Relaxed structures: P4/nmm CaHBr(001) on Fm-3m MgO(100)

5 cells of CaHBr(001) on 8 of MgO(100), with [2-10] along [001]; the film is strained by −2.5% and −2.5% in the plane and +3.6% along its normal. The learned potential PET-MAD placed the film on the substrate, for up to three pairs of terminations. DFT then relaxed up to 6 Å on each side of the interface, with the rest of the substrate held and the rest of the film rigid, and the same atoms of each slab alone.

The strained slab of P4/nmm CaHBr(001) alone (30 Br, 30 Ca and 30 H atoms), relaxed in r2SCAN+rVV10:
90
Lattice="5.9181 5.9181 0 -5.9181 5.9181 0 0 0 35.84" pbc="T T F"
Br 2.404 3.814 7.059
Br -1.147 4.998 7.059
Br -4.697 6.182 7.059
Br 3.588 7.365 7.059
Br 0.037 8.549 7.059
Ca 0.037 2.63 8.458
Ca -3.514 3.814 8.458
Ca 4.772 4.997 8.458
Ca 1.221 6.181 8.458
Ca -2.33 7.365 8.458
H -0.554 0.853 9.774
H 1.813 2.036 9.774
H -1.737 3.22 9.774
H 0.629 4.404 9.774
H -2.921 5.587 9.774
H 2.997 5.587 9.774
H -0.554 6.771 9.774
H 1.813 7.955 9.774
H -1.738 9.138 9.774
H 0.63 10.322 9.774
Ca 2.405 3.812 11.094
Ca -1.146 4.996 11.094
Ca -4.697 6.179 11.094
Ca 3.588 7.363 11.094
Ca 0.037 8.547 11.094
Br 0.038 2.627 12.454
Br -3.513 3.81 12.454
Br 4.773 4.994 12.454
Br 1.222 6.177 12.454
Br -2.329 7.361 12.454
Br 2.41 3.811 15.223
Br -1.141 4.995 15.223
Br -4.691 6.178 15.223
Br 3.594 7.362 15.223
Br 0.043 8.546 15.223
Ca 0.043 2.627 16.596
Ca -3.508 3.811 16.596
Ca 4.777 4.994 16.596
Ca 1.226 6.178 16.596
Ca -2.325 7.361 16.596
H -0.553 0.854 17.922
H 1.819 2.031 17.922
H -1.732 3.215 17.922
H 0.631 4.404 17.922
H -2.92 5.588 17.922
H 3.003 5.582 17.922
H -0.548 6.765 17.922
H 1.814 7.955 17.922
H -1.737 9.139 17.922
H 0.635 10.316 17.922
Ca 2.406 3.81 19.247
Ca -1.145 4.994 19.247
Ca -4.696 6.177 19.247
Ca 3.589 7.361 19.247
Ca 0.039 8.544 19.247
Br 0.038 2.627 20.62
Br -3.513 3.81 20.62
Br 4.773 4.994 20.62
Br 1.222 6.177 20.62
Br -2.329 7.361 20.62
Br 2.41 3.811 23.388
Br -1.141 4.995 23.388
Br -4.691 6.178 23.388
Br 3.594 7.362 23.388
Br 0.043 8.546 23.388
Ca 0.038 2.629 24.746
Ca -3.513 3.812 24.746
Ca 4.773 4.996 24.746
Ca 1.222 6.179 24.746
Ca -2.329 7.363 24.746
H -0.551 0.855 26.066
H 1.815 2.034 26.066
H -1.736 3.218 26.066
H 0.632 4.406 26.066
H -2.918 5.589 26.066
H 2.998 5.585 26.066
H -0.553 6.768 26.066
H 1.816 7.957 26.066
H -1.735 9.14 26.066
H 0.631 10.319 26.066
Ca 2.407 3.814 27.38
Ca -1.144 4.997 27.38
Ca -4.695 6.181 27.38
Ca 3.591 7.365 27.38
Ca 0.04 8.548 27.38
Br 0.04 2.632 28.781
Br -3.511 3.815 28.781
Br 4.774 4.999 28.781
Br 1.223 6.183 28.781
Br -2.327 7.366 28.781
